Relaxed structures: I23 Bi12GeO20(100) on P3221 SiO2(10-11)

1 cell of Bi12GeO20(100) on 3 of SiO2(10-11), with [010] along [1-10-1]; the film is strained by +2.2% and −4.3% in the plane and +1.0% along its normal. The learned potential PET-MAD placed the film on the substrate, for up to three pairs of terminations. DFT then relaxed up to 6 Å on each side of the interface, with the rest of the substrate held and the rest of the film rigid, and the same atoms of each slab alone.

The interface (48 Bi, 4 Ge, 188 O and 54 Si atoms), relaxed in r2SCAN+rVV10:
294
Lattice="-7.311 -6.8404 0 7.311 -6.8404 0 0 0 53.76" pbc="T T F"
O -4.094 -6.699 6.921
O 0.78 -6.699 6.921
O 5.654 -6.699 6.921
O -1.695 -8.196 7.068
O 3.18 -8.196 7.068
O 0.743 -1.355 7.068
Si -2.732 -6.988 7.531
Si 2.142 -6.988 7.531
Si 7.016 -6.988 7.531
O -3.172 -10.365 7.653
O 1.702 -10.365 7.653
O -0.735 -3.524 7.653
Si -1.995 -9.377 8.111
Si 2.88 -9.377 8.111
Si 0.443 -2.537 8.111
O 0.51 -12.634 8.265
O -1.927 -5.794 8.265
O 2.947 -5.794 8.265
Si 0.67 -11.102 8.659
O -0.741 -10.239 8.675
Si -1.767 -4.262 8.659
Si 3.107 -4.262 8.659
O -3.178 -3.399 8.675
O 1.696 -3.399 8.675
O -2.891 -8.199 9.11
O 1.983 -8.199 9.11
O -0.454 -1.358 9.11
O 1.455 -11.072 10.108
O -0.982 -4.232 10.108
O 3.892 -4.232 10.108
Si -3.702 -7.757 10.5
Si 1.172 -7.757 10.5
Si 6.046 -7.757 10.5
O -3.898 -6.143 10.479
O 0.976 -6.143 10.479
O 5.85 -6.143 10.479
O -5.158 -8.42 10.701
O -0.284 -8.42 10.701
O 4.59 -8.42 10.701
Si -4.792 -4.936 11.118
Si 0.082 -4.936 11.118
Si 4.956 -4.936 11.118
O -1.33 -10.636 11.697
O -2.744 -8.309 11.676
O 2.13 -8.309 11.676
O -3.767 -3.795 11.697
O 1.107 -3.795 11.697
O -0.307 -1.468 11.676
Si -1.305 -9.024 11.823
Si 3.569 -9.024 11.823
Si 1.132 -2.183 11.823
O -5.636 -5.576 12.333
O -0.762 -5.576 12.333
O 4.112 -5.576 12.333
O -0.762 -8.64 13.292
O 4.112 -8.64 13.292
O 1.675 -1.8 13.292
Si 1.132 -12.033 13.802
Si -1.305 -5.192 13.802
Si 3.569 -5.192 13.802
O 1.107 -10.421 13.928
O -1.33 -3.581 13.928
O 3.544 -3.581 13.928
O -0.345 -12.648 13.997
O -2.782 -5.807 13.997
O 2.092 -5.807 13.997
Si -4.701 -9.226 14.473
Si 0.173 -9.226 14.473
Si -2.264 -2.385 14.473
O -3.767 -8.031 15.018
O 1.107 -8.031 15.018
O 5.981 -8.031 15.018
O -5.219 -5.804 14.95
O -0.345 -5.804 14.95
O 4.529 -5.804 14.95
Si -3.742 -6.419 15.145
Si 1.132 -6.419 15.145
Si 6.006 -6.419 15.145
O -0.762 -9.812 15.655
O 4.112 -9.812 15.655
O 1.675 -2.971 15.655
O -0.762 -12.876 16.613
O -3.199 -6.035 16.613
O 1.675 -6.035 16.613
Si -1.305 -9.428 17.123
Si 3.569 -9.428 17.123
Si 1.132 -2.588 17.123
O -6.204 -7.816 17.25
O -1.33 -7.816 17.25
O 3.544 -7.816 17.25
O -2.782 -10.043 17.318
O 2.092 -10.043 17.318
O -0.345 -3.202 17.318
Si 0.173 -13.462 17.795
Si -2.264 -6.621 17.795
Si 2.61 -6.621 17.795
O 1.107 -12.267 18.34
O -0.345 -10.04 18.271
O -1.33 -5.426 18.34
O 3.544 -5.426 18.34
O -2.782 -3.2 18.271
O 2.092 -3.2 18.271
Si 1.132 -10.655 18.466
Si -1.305 -3.814 18.466
Si 3.569 -3.814 18.466
O -3.199 -7.207 18.976
O 1.675 -7.207 18.976
O 6.549 -7.207 18.976
O -3.199 -10.271 19.935
O 1.675 -10.271 19.935
O -0.762 -3.431 19.935
O -1.254 -12.049 20.541
Si 1.158 -6.866 20.462
Si -3.687 -6.84 20.484
Si 6.085 -6.831 20.478
O -0.266 -7.587 20.629
O 1.03 -5.266 20.633
O -3.789 -5.227 20.581
O 4.618 -7.437 20.74
O -5.105 -7.517 20.835
Si -2.238 -10.893 21.071
Si 2.623 -10.844 21.113
Si 0.113 -4.044 21.138
O 3.583 -9.662 21.637
O -2.647 -7.367 21.595
O 2.155 -7.423 21.603
O -0.244 -0.563 21.626
O -1.353 -9.708 21.707
O 1.083 -2.884 21.676
Si -1.236 -8.098 21.813
Si 3.618 -8.057 21.849
Si 1.171 -1.289 21.925
O 4.081 -4.748 22.156
O 1.677 -11.371 22.32
O -0.912 -4.565 22.28
O -0.626 -7.692 23.252
O 4.061 -7.725 23.361
O -5.728 -7.934 23.477
O -3.575 -9.428 23.579
Si 3.57 -4.19 23.565
Si -1.417 -4.114 23.745
Si 1.181 -10.95 23.788
O 2.043 -4.579 23.932
O -1.271 -2.52 23.89
O -0.363 -11.372 24.015
O 1.324 -9.344 23.994
O -2.926 -4.545 24.075
Si -4.471 -8.35 24.445
Si 5.113 -8.18 24.518
Si 0.334 -8.136 24.474
O -3.605 -6.978 24.554
O 4.489 -4.872 24.73
O 6.139 -6.942 24.775
O -0.476 -4.859 24.833
O 1.994 -11.75 24.941
O 1.245 -6.842 24.935
Si -1.286 -12.211 25.039
Si 1.067 -5.224 25.043
Si -3.786 -5.46 25.105
O -0.471 -8.594 25.777
O -4.705 -8.98 25.897
O 4.403 -8.59 25.892
O -1.005 -11.898 26.608
O 1.432 -4.705 26.56
O -3.395 -5.482 26.65
Bi 3.616 -4 27.02
Bi -2.225 -7.661 27.181
O 3.482 -6.203 27.243
Bi 0.304 -10.324 27.308
Bi 1.681 -7.071 27.735
Bi 4.931 -7.96 27.871
O 0.33 -1.762 28.109
O -1.803 -3.283 28.156
O -1.32 -9.431 28.304
O -1.165 -6.176 28.288
O 2.928 -8.627 28.541
Bi 0.322 -3.795 28.524
O 2.677 -3.53 28.839
Bi -2.957 -4.836 28.871
O -3.466 -7.653 29.032
Bi -5.79 -7.15 28.961
O 1.003 -11.048 29.238
O 1.574 -6.152 29.695
O 4.553 -6.078 29.909
Bi -3.474 -9.398 30.38
O 0.083 -13.582 30.565
Bi 1.815 -9.407 30.569
O -1.541 -4.962 30.642
O -5.356 -8.496 30.729
Ge 3.026 -5.985 30.746
Bi -0.892 -11.753 30.752
O 3.687 -10.169 30.796
Bi -0.753 -6.886 30.819
O 2.872 -4.495 31.684
O 2.892 -7.349 31.858
O 0.984 -11.097 31.991
O -2.512 -7.458 31.996
Bi 5.346 -8.005 32.424
Bi 0.448 -3.787 32.419
Bi -5.609 -7.152 32.502
Bi -3.22 -4.637 32.502
O 0.026 -5.912 32.6
O 5.768 -5.879 32.603
O -1.832 -10.146 33.142
O 0.323 -8.487 33.135
O -1.626 -3.496 33.221
O 0.111 -1.456 33.22
O 2.893 -10.077 33.741
O -4.411 -8.551 33.744
Bi 1.464 -6.931 33.923
Bi 4.33 -4.857 33.924
Bi 0.693 -10.457 33.959
Bi -2.213 -8.171 33.957
O 4.653 -7.654 34.372
O 1.142 -4.134 34.366
O -5.839 -5.927 34.715
O -2.987 -5.863 34.709
O -1.553 -11.921 35.589
Bi 3.898 -9.378 35.599
O 0.035 -6.714 35.584
Bi 1.892 -2.413 35.599
Ge -4.412 -5.895 35.753
O -3.549 -10.123 35.861
O 2.029 -8.503 35.858
Bi 6.574 -6.966 35.896
Bi -0.779 -4.827 35.902
O -4.392 -7.304 36.804
O -4.425 -4.489 36.809
O 4.816 -7.47 37.108
O 0.976 -4.323 37.111
Bi 0.448 -10.627 37.525
Bi -1.965 -8.005 37.53
Bi 1.702 -7.152 37.607
Bi 4.091 -4.637 37.608
O 0.026 -12.752 37.705
O -1.543 -5.879 37.709
O -1.832 -3.305 38.247
O 0.323 -1.646 38.241
O -1.625 -10.337 38.327
O 0.111 -8.296 38.326
O 2.901 -8.551 38.85
O 2.893 -3.237 38.847
Bi -5.847 -6.931 39.029
Bi -2.981 -4.857 39.03
Bi 5.098 -8.171 39.063
Bi 0.693 -3.616 39.065
O 1.142 -10.974 39.472
O -2.658 -7.654 39.478
O 1.472 -5.927 39.821
O 4.324 -5.863 39.815
O 0.035 -13.554 40.69
Bi -3.413 -9.378 40.705
Bi 1.892 -9.253 40.704
O -1.553 -5.08 40.695
Ge 2.9 -5.895 40.859
Bi -0.779 -11.668 41.007
O 3.762 -10.123 40.966
O -5.282 -8.503 40.963
Bi -0.737 -6.966 41.002
O 3.015 -7.341 41.875
O 2.784 -4.449 41.877
O 0.96 -11.218 42.278
O -2.475 -7.419 42.277
Bi 5.18 -7.982 42.58
O 0.307 -5.878 42.573
O 5.49 -5.915 42.574
Bi 0.616 -3.813 42.581
Bi -5.565 -7.108 42.696
Bi -3.261 -4.683 42.698
O 0.238 -8.458 43.343
O -1.749 -10.183 43.352
O -1.506 -3.819 43.556
O -0.008 -1.131 43.551
O 2.974 -10.052 43.954
O -4.486 -8.579 43.953
Bi 0.584 -10.44 44.24
Bi -2.107 -8.194 44.24
Bi 1.431 -6.972 44.254
Bi 4.364 -4.827 44.259
O 4.785 -7.718 44.647
O 1.013 -4.074 44.65
O -5.842 -6.105 44.914
O -2.983 -5.689 44.912
O -1.16 -12.088 45.329
O -0.357 -6.552 45.323
Bi 6.794 -7.165 45.524
Bi -0.991 -4.632 45.525
O -3.188 -10.113 45.86
Bi 3.483 -9.412 45.943
O 1.668 -8.525 45.859
Bi 2.312 -2.38 45.942
Ge -4.412 -5.897 45.968
O -4.213 -7.39 46.818
O -4.609 -4.405 46.818

The strained slab of I23 Bi12GeO20(100) alone (48 Bi, 4 Ge and 80 O atoms), relaxed in r2SCAN+rVV10:
132
Lattice="-7.311 -6.8404 0 7.311 -6.8404 0 0 0 33.6" pbc="T T F"
Bi 3.78 -3.975 6.883
O 3.444 -6.034 6.954
O 1.389 -4.222 7.063
Bi 0.306 -10.375 7.223
Bi -2.222 -7.373 7.247
O -3.843 -6 7.331
Bi 1.206 -6.339 7.411
O -1.511 -11.33 7.577
O -5.82 -8.098 7.828
O -1.003 -5.781 7.876
O -0.216 -8.549 8.041
Bi 4.855 -7.335 8.066
O -1.269 -2.584 8.336
O 3.08 -8.435 8.469
Bi -2.559 -4.174 8.745
O 3.271 -3.534 8.834
Bi 0.895 -3.007 8.793
O 1.189 -11.071 8.98
Bi -5.028 -6.635 9.056
O -2.807 -7.662 9.248
O 1.499 -6.002 9.517
O 4.511 -6.202 9.844
Bi 1.965 -9.154 10.213
O -7.166 -6.816 10.466
O -1.545 -4.92 10.527
Bi -3.219 -9.457 10.589
Ge 2.926 -5.964 10.583
Bi -0.673 -11.796 10.679
O 3.745 -10.088 10.7
Bi -0.78 -6.858 10.693
O -5.084 -8.562 10.768
O 2.754 -7.365 11.634
O 2.919 -4.527 11.576
O 0.999 -11.148 11.927
O -2.471 -7.386 11.955
Bi 5.346 -7.99 12.337
Bi 0.448 -3.772 12.332
Bi -5.609 -7.137 12.414
Bi -3.22 -4.622 12.415
O 0.026 -5.897 12.512
O 5.768 -5.864 12.516
O 0.323 -8.472 13.048
O -1.832 -10.131 13.055
O -1.626 -3.481 13.134
O 0.111 -1.441 13.133
O 2.892 -10.062 13.654
O -4.411 -8.536 13.657
Bi 1.464 -6.916 13.836
Bi 4.33 -4.842 13.837
Bi 0.693 -10.442 13.872
Bi -2.214 -8.156 13.87
O 4.653 -7.639 14.285
O 1.142 -4.119 14.279
O -5.84 -5.912 14.628
O -2.987 -5.848 14.622
O -1.553 -11.906 15.502
Bi 3.898 -9.363 15.512
O 0.035 -6.699 15.497
Bi 1.891 -2.398 15.511
Ge -4.412 -5.88 15.666
O -3.55 -10.108 15.774
O 2.029 -8.488 15.771
Bi 6.574 -6.951 15.809
Bi -0.779 -4.812 15.815
O -4.392 -7.289 16.717
O -4.425 -4.473 16.722
O 4.816 -7.455 17.021
O 0.976 -4.308 17.024
Bi 0.448 -10.612 17.438
Bi -1.965 -7.99 17.443
Bi 1.702 -7.137 17.52
Bi 4.091 -4.622 17.52
O 0.026 -12.737 17.618
O -1.543 -5.864 17.621
O -1.626 -10.322 18.24
O 0.111 -8.281 18.239
O -1.832 -3.29 18.16
O 0.323 -1.631 18.154
O 2.9 -8.536 18.763
O 2.893 -3.222 18.76
Bi -5.847 -6.916 18.942
Bi -2.981 -4.842 18.943
Bi 5.097 -8.156 18.976
Bi 0.693 -3.601 18.978
O 1.142 -10.959 19.384
O -2.658 -7.639 19.391
O 1.471 -5.912 19.734
O 4.324 -5.848 19.728
O 0.035 -13.539 20.603
Bi -3.413 -9.363 20.618
Bi 1.892 -9.238 20.617
O -1.553 -5.065 20.608
Ge 2.899 -5.88 20.772
Bi -0.779 -11.653 20.92
O 3.762 -10.108 20.879
O -5.282 -8.488 20.876
Bi -0.737 -6.951 20.915
O 3.014 -7.326 21.788
O 2.784 -4.434 21.79
O 0.96 -11.203 22.191
O -2.475 -7.404 22.19
Bi 5.179 -7.967 22.493
O 0.307 -5.863 22.486
O 5.49 -5.9 22.487
Bi 0.616 -3.798 22.494
Bi -5.566 -7.093 22.608
Bi -3.262 -4.668 22.611
O -1.749 -10.168 23.265
O 0.238 -8.443 23.256
O -1.506 -3.804 23.469
O -0.009 -1.117 23.464
O 2.973 -10.037 23.867
O -4.486 -8.564 23.866
Bi 0.583 -10.425 24.153
Bi -2.107 -8.179 24.152
Bi 1.431 -6.957 24.167
Bi 4.363 -4.812 24.172
O 4.785 -7.702 24.56
O 1.013 -4.059 24.563
O -5.842 -6.09 24.827
O -2.983 -5.674 24.825
O -1.16 -12.073 25.242
O -0.358 -6.537 25.236
Bi 6.794 -7.15 25.437
Bi -0.992 -4.617 25.438
O -3.188 -10.098 25.773
O 1.667 -8.51 25.772
Bi 3.483 -9.397 25.856
Ge -4.412 -5.882 25.881
Bi 2.312 -2.365 25.855
O -4.214 -7.375 26.73
O -4.609 -4.39 26.731

The interface (48 Bi, 4 Ge, 188 O and 54 Si atoms), relaxed in r2SCAN+rVV10:
294
Lattice="-7.311 -6.8404 0 7.311 -6.8404 0 0 0 53.76" pbc="T T F"
O -4.094 -6.699 6.989
O 0.78 -6.699 6.989
O 5.654 -6.699 6.989
O -1.695 -8.196 7.136
O 3.18 -8.196 7.136
O 0.743 -1.355 7.136
Si -2.732 -6.988 7.599
Si 2.142 -6.988 7.599
Si 7.016 -6.988 7.599
O -3.172 -10.365 7.721
O 1.702 -10.365 7.721
O -0.735 -3.524 7.721
Si -1.995 -9.377 8.179
Si 2.88 -9.377 8.179
Si 0.443 -2.537 8.179
O 0.51 -12.634 8.333
O -1.927 -5.794 8.333
O 2.947 -5.794 8.333
Si 0.67 -11.102 8.726
O -0.741 -10.239 8.743
Si -1.767 -4.262 8.726
Si 3.107 -4.262 8.726
O -3.178 -3.399 8.743
O 1.696 -3.399 8.743
O -2.891 -8.199 9.178
O 1.983 -8.199 9.178
O -0.454 -1.358 9.178
O 1.455 -11.072 10.176
O -0.982 -4.232 10.176
O 3.892 -4.232 10.176
O -3.898 -6.143 10.547
O 0.976 -6.143 10.547
O 5.85 -6.143 10.547
Si -3.702 -7.757 10.568
Si 1.172 -7.757 10.568
Si 6.046 -7.757 10.568
O -5.158 -8.42 10.769
O -0.284 -8.42 10.769
O 4.59 -8.42 10.769
Si -4.792 -4.936 11.186
Si 0.082 -4.936 11.186
Si 4.956 -4.936 11.186
O -2.744 -8.309 11.744
O 2.13 -8.309 11.744
O -0.307 -1.468 11.744
O -1.33 -10.636 11.765
O -3.767 -3.795 11.765
O 1.107 -3.795 11.765
Si -1.305 -9.024 11.891
Si 3.569 -9.024 11.891
Si 1.132 -2.183 11.891
O -5.636 -5.576 12.401
O -0.762 -5.576 12.401
O 4.112 -5.576 12.401
O -0.762 -8.64 13.36
O 4.112 -8.64 13.36
O 1.675 -1.8 13.36
Si 1.132 -12.033 13.87
Si -1.305 -5.192 13.87
Si 3.569 -5.192 13.87
O 1.107 -10.421 13.996
O -1.33 -3.581 13.996
O 3.544 -3.581 13.996
O -0.345 -12.648 14.065
O -2.782 -5.807 14.065
O 2.092 -5.807 14.065
Si -4.701 -9.226 14.541
Si 0.173 -9.226 14.541
Si -2.264 -2.385 14.541
O -5.219 -5.804 15.018
O -0.345 -5.804 15.018
O 4.529 -5.804 15.018
O -3.767 -8.031 15.086
O 1.107 -8.031 15.086
O 5.981 -8.031 15.086
Si -3.742 -6.419 15.213
Si 1.132 -6.419 15.213
Si 6.006 -6.419 15.213
O -0.762 -9.812 15.723
O 4.112 -9.812 15.723
O 1.675 -2.971 15.723
O -0.762 -12.876 16.681
O -3.199 -6.035 16.681
O 1.675 -6.035 16.681
Si -1.305 -9.428 17.191
Si 3.569 -9.428 17.191
Si 1.132 -2.588 17.191
O -6.204 -7.816 17.318
O -1.33 -7.816 17.318
O 3.544 -7.816 17.318
O -2.782 -10.043 17.386
O 2.092 -10.043 17.386
O -0.345 -3.202 17.386
Si 0.173 -13.462 17.863
Si -2.264 -6.621 17.863
Si 2.61 -6.621 17.863
O -0.345 -10.04 18.34
O -2.782 -3.2 18.34
O 2.092 -3.2 18.34
O 1.107 -12.267 18.408
O -1.33 -5.426 18.408
O 3.544 -5.426 18.408
Si 1.132 -10.655 18.535
Si -1.305 -3.814 18.535
Si 3.569 -3.814 18.535
O -3.199 -7.207 19.044
O 1.675 -7.207 19.044
O 6.549 -7.207 19.044
O -3.199 -10.271 20.003
O 1.675 -10.271 20.003
O -0.762 -3.431 20.003
Si -3.747 -6.823 20.515
Si 1.15 -6.784 20.503
Si 5.984 -6.827 20.511
O 1.216 -5.166 20.545
O -1.39 -12.064 20.711
O -5.24 -7.387 20.739
O 4.503 -7.448 20.661
O -0.356 -7.309 20.722
O -3.766 -5.211 20.661
Si 0.255 -4.009 21.125
Si 2.602 -10.854 21.187
Si -2.253 -10.794 21.21
O -1.231 -9.617 21.619
O -2.802 -7.478 21.647
O 3.547 -9.666 21.72
O 2.08 -7.439 21.652
O 1.159 -2.805 21.689
O -0.374 -0.621 21.651
Si 3.558 -8.056 21.821
Si -1.289 -8.014 21.839
Si 1.114 -1.201 21.866
O -0.582 -4.681 22.327
O 1.643 -11.379 22.372
O 4.16 -4.329 22.501
O -0.821 -7.672 23.332
O 4.135 -7.683 23.277
O -5.708 -7.694 23.364
Si -1.138 -4.26 23.772
O -1.24 -2.639 23.832
Si 1.087 -11.12 23.862
O -2.614 -4.934 23.87
O -0.264 -11.979 24.035
O 2.27 -5.205 24.033
Si 3.572 -4.261 23.999
O 0.81 -9.574 24.164
O -4.153 -9.585 24.432
Si 5.019 -8.381 24.432
Si -0.099 -8.313 24.644
Si -4.941 -8.184 24.698
O -5.107 -4.847 24.909
O -3.757 -7.078 25.007
Si -3.614 -5.458 25.01
O -0.151 -4.774 24.962
O 5.863 -7.19 25.146
O 4.693 -4.745 25.093
O 0.948 -7.204 25.164
Si 1.241 -5.631 25.225
Si -1.225 -12.427 25.261
O 4.165 -9.106 25.581
O -1.176 -8.7 25.752
O 1.429 -1.426 26.011
O -2.999 -4.976 26.432
O 1.962 -5.271 26.621
O -0.528 -12.188 26.7
Bi -2.725 -9.135 27.093
Bi -6.205 -6.59 27.443
Bi -2.03 -2.545 27.363
O -0.588 -6.045 27.758
Ge -2.28 -5.778 27.84
O -3.183 -7.24 28.14
Bi 0.997 -4.237 28.168
O 3.742 -8.506 28.296
O -1.252 -9.429 28.48
O -0.355 -0.795 28.551
O -2.55 -4.403 28.927
O 3.002 -3.953 28.99
Bi 0.253 -7.701 29.511
Bi 2.43 -10.38 29.601
Bi 3.773 -6.919 29.744
Bi -1.155 -11.124 29.757
O -5.533 -5.686 29.787
O 0.875 -5.524 29.94
O -5.038 -8.293 30.354
O 0.175 -3.035 30.366
O 0.414 -10.01 30.547
O 2.237 -8.065 30.552
Bi 0.003 -0.944 30.679
O 5.038 -8.161 30.913
Bi -3.936 -6.652 30.938
O -2.414 -9.987 31.025
Bi 2.701 -3.475 31.008
Bi -0.897 -4.634 31.149
O -0.69 -7.335 31.374
O -4.048 -3.901 31.488
O -0.858 -12.332 31.892
O 3.534 -5.745 31.902
Bi -1.308 -9.095 32.721
Bi 3.997 -8.97 32.721
O -5.171 -6.43 32.706
O 0.552 -4.797 32.711
Ge 5.005 -5.611 32.875
Bi 1.326 -11.384 33.023
O -3.177 -8.22 32.979
Bi 1.368 -6.683 33.018
O -1.444 -2.999 32.983
O -2.32 -11.045 33.931
O 5.024 -7.021 33.926
O -0.39 -7.187 34.23
O -4.23 -4.039 34.233
Bi 2.553 -3.503 34.647
Bi -3.504 -6.869 34.729
Bi -1.115 -4.354 34.73
Bi 0.14 -0.881 34.652
O 0.562 -12.436 34.831
O 2.131 -5.628 34.827
O 0.273 -9.862 35.369
O 2.428 -8.203 35.363
O -5.095 -8.012 35.448
O 0.48 -3.213 35.449
O -2.305 -8.267 35.972
O -2.313 -2.953 35.969
Bi -0.876 -11.413 36.152
Bi 2.798 -10.173 36.187
Bi -0.108 -7.888 36.185
Bi 3.569 -6.648 36.151
O 3.247 -3.85 36.593
O -0.553 -0.53 36.6
O -3.734 -5.644 36.943
O -0.882 -5.579 36.937
O 0.552 -11.637 37.817
Bi -3.314 -8.97 37.826
O 2.14 -6.43 37.812
Bi -1.308 -2.254 37.827
Ge -2.306 -5.611 37.981
O -1.444 -9.839 38.088
O 4.134 -8.22 38.085
Bi -5.943 -6.683 38.124
Bi 1.326 -4.544 38.129
O -2.287 -7.021 39.032
O -2.32 -4.205 39.037
O 6.922 -7.187 39.335
O 3.081 -4.039 39.339
Bi -1.115 -11.194 39.835
Bi 2.553 -10.343 39.752
Bi 0.14 -7.722 39.758
Bi 3.807 -6.869 39.835
O -5.18 -5.628 39.933
O 0.562 -5.595 39.936
O -4.883 -8.203 40.468
O 0.273 -3.022 40.475
O 0.48 -10.053 40.554
O 2.216 -8.012 40.553
O -2.313 -9.793 41.075
O 5.006 -8.267 41.077
Bi -3.742 -6.648 41.257
Bi -0.876 -4.573 41.258
Bi 2.798 -3.333 41.293
Bi -0.108 -1.047 41.29
O -0.627 -7.341 41.655
O -3.99 -3.881 41.652
O -0.896 -12.45 42.129
O 3.585 -5.606 42.129
Bi 3.943 -9.06 42.907
Bi -1.254 -9.003 42.907
O -5.224 -6.479 42.861
O 0.598 -4.745 42.87
Bi 1.238 -11.465 43.185
O -3.179 -8.207 43.225
Bi 1.45 -6.599 43.188
Ge 5 -5.606 43.158
O -1.443 -3.017 43.225
O -2.172 -11.066 44.259
O -0.366 -7.145 44.327
O 4.864 -6.98 44.267
O -4.257 -4.085 44.327
O 0.441 -12.322 44.985
Bi -3.458 -7.049 45.017
O 2.237 -5.739 44.991
Bi -1.167 -4.171 45.019
Bi 2.614 -3.601 45.221
Bi 0.071 -0.783 45.22
O 0.359 -9.795 45.718
O 2.343 -8.271 45.66
O -5.135 -7.941 45.819
O 0.511 -3.281 45.822
O -2.168 -8.416 46.024
O -2.451 -2.793 46.01
Bi -1.148 -11.297 46.271
Bi 2.796 -10.204 46.251
Bi -0.109 -7.847 46.256
Bi 3.83 -6.771 46.271
O 6.252 -6.703 46.748
O 3.742 -4.528 46.745

The strained slab of I23 Bi12GeO20(100) alone (48 Bi, 4 Ge and 80 O atoms), relaxed in r2SCAN+rVV10:
132
Lattice="-7.311 -6.8404 0 7.311 -6.8404 0 0 0 33.6" pbc="T T F"
O -0.783 -5.603 6.95
O -3.834 -5.623 6.953
Bi -5.801 -6.285 7.744
Bi 1.182 -4.939 7.742
O 0.589 -11.329 7.795
O 2.102 -6.736 7.795
Ge -2.308 -5.61 7.778
Bi -3.449 -8.845 8.114
Bi -1.165 -2.372 8.116
O -1.549 -9.549 8.229
O 4.246 -8.51 8.226
O -2.355 -7.008 8.886
O -2.259 -4.21 8.884
O 3.102 -3.957 8.986
O -0.407 -0.422 8.992
Bi -0.994 -11.222 9.378
Bi 2.538 -10.254 9.443
Bi 0.153 -7.809 9.442
Bi 3.686 -6.84 9.378
O -5.204 -5.708 9.706
O 0.587 -5.512 9.706
O -4.478 -8.31 10.005
O -0.14 -2.909 10.008
O 0.453 -10.011 10.328
O 2.24 -8.052 10.329
O -2.337 -10.002 10.973
O 5.025 -8.06 10.973
Bi -3.697 -6.585 11.017
Bi -0.922 -4.635 11.017
Bi 2.883 -3.474 11.036
Bi -0.196 -0.907 11.044
O -0.576 -7.357 11.402
O -4.042 -3.866 11.402
O -0.819 -12.467 11.847
O 3.509 -5.591 11.852
O -5.173 -6.429 12.638
O 0.55 -4.795 12.642
Bi -1.31 -9.093 12.652
Bi 3.994 -8.969 12.652
Ge 5.002 -5.61 12.806
O -3.179 -8.218 12.911
Bi 1.366 -6.681 12.949
O -1.447 -2.998 12.914
Bi 1.324 -11.383 12.955
O -2.322 -11.044 13.863
O 5.022 -7.019 13.857
O -0.392 -7.186 14.161
O -4.232 -4.038 14.164
Bi 2.55 -3.502 14.578
Bi 0.138 -0.88 14.583
Bi -3.506 -6.867 14.66
Bi -1.117 -4.352 14.661
O 0.56 -12.435 14.762
O 2.129 -5.627 14.758
O 0.271 -9.861 15.301
O 2.425 -8.202 15.294
O -5.097 -8.011 15.379
O 0.477 -3.212 15.38
O -2.308 -8.266 15.903
O -2.316 -2.952 15.9
Bi -0.878 -11.412 16.083
Bi 2.796 -10.172 16.118
Bi -0.111 -7.887 16.116
Bi 3.567 -6.646 16.082
O 3.244 -3.849 16.525
O -0.555 -0.529 16.531
O -3.737 -5.643 16.874
O -0.884 -5.578 16.868
O 0.55 -11.636 17.748
O 2.138 -6.429 17.743
Bi -3.317 -8.969 17.758
Bi -1.31 -2.253 17.758
Ge -2.309 -5.61 17.912
O -1.447 -9.838 18.02
O 4.132 -8.218 18.017
Bi -5.945 -6.681 18.055
Bi 1.324 -4.543 18.061
O -2.289 -7.019 18.963
O -2.322 -4.204 18.968
O 6.919 -7.186 19.267
O 3.079 -4.038 19.27
Bi 2.551 -10.342 19.683
Bi 0.138 -7.72 19.689
Bi -1.117 -11.193 19.767
Bi 3.805 -6.867 19.766
O -5.182 -5.627 19.864
O 0.56 -5.594 19.867
O -4.886 -8.202 20.4
O 0.271 -3.02 20.406
O 0.477 -10.052 20.486
O 2.214 -8.011 20.485
O -2.316 -9.792 21.006
O 5.003 -8.266 21.009
Bi -3.745 -6.646 21.188
Bi -0.878 -4.572 21.189
Bi 2.796 -3.332 21.224
Bi -0.111 -1.046 21.222
O -0.629 -7.34 21.587
O -3.992 -3.88 21.583
O -0.898 -12.449 22.06
O 3.583 -5.605 22.06
Bi 3.941 -9.059 22.839
Bi -1.256 -9.002 22.838
O -5.227 -6.478 22.793
O 0.596 -4.743 22.801
Bi 1.236 -11.464 23.116
Bi 1.447 -6.598 23.119
Ge 4.997 -5.605 23.089
O -3.182 -8.205 23.156
O -1.445 -3.016 23.156
O -2.174 -11.064 24.19
O 4.861 -6.979 24.198
O -0.369 -7.144 24.258
O -4.26 -4.084 24.259
O 0.438 -12.32 24.916
Bi -3.461 -7.048 24.948
O 2.235 -5.738 24.922
Bi -1.17 -4.17 24.95
Bi 2.612 -3.6 25.152
Bi 0.068 -0.782 25.151
O 0.357 -9.794 25.649
O 2.34 -8.27 25.591
O -5.138 -7.94 25.75
O 0.508 -3.28 25.753
O -2.453 -2.792 25.941
O -2.171 -8.415 25.956
Bi -1.151 -11.296 26.202
Bi 2.793 -10.203 26.183
Bi -0.111 -7.846 26.188
Bi 3.827 -6.77 26.202
O 6.25 -6.702 26.68
O 3.74 -4.527 26.677
